Relaxed crystal structures

Rb2WO4 (Fddd), relaxed in r2SCAN:
{"group": "Fddd", "origin": 2, "cell": {"a": 7.178, "b": 14.857, "c": 11.527}, "sites": [["W", "8a", 0.125, 0.125, 0.125], ["Rb", "16g", 0.125, 0.125, 0.4469], ["O", "32h", -0.0179, 0.0575, 0.2168]]}

Rb2WO4 (Cmcm), relaxed in r2SCAN:
{"group": "Cmcm", "cell": {"a": 6.694, "b": 10.843, "c": 8.439}, "sites": [["W", "4c", 0, 0.352, 0.25], ["Rb", "4c", 0, 0.6919, 0.25], ["Rb", "4a", 0, 0, 0], ["O", "8g", 0.2168, 0.4484, 0.25], ["O", "8f", 0, 0.2567, 0.0789]]}

Cs2TeO4 (C2/m), relaxed in r2SCAN:
{"group": "C2/m", "cell": {"a": 13.604, "b": 6.596, "c": 8.344, "beta": 116.54}, "sites": [["Cs", "4i", 0.0124, 0, 0.2408], ["Cs", "4i", 0.3442, 0, 0.2586], ["Te", "4i", 0.3275, 0, 0.782], ["O", "4i", 0.1796, 0, 0.6351], ["O", "4i", 0.4071, 0, 0.6546], ["O", "8j", 0.1408, 0.2727, 0.0791]]}
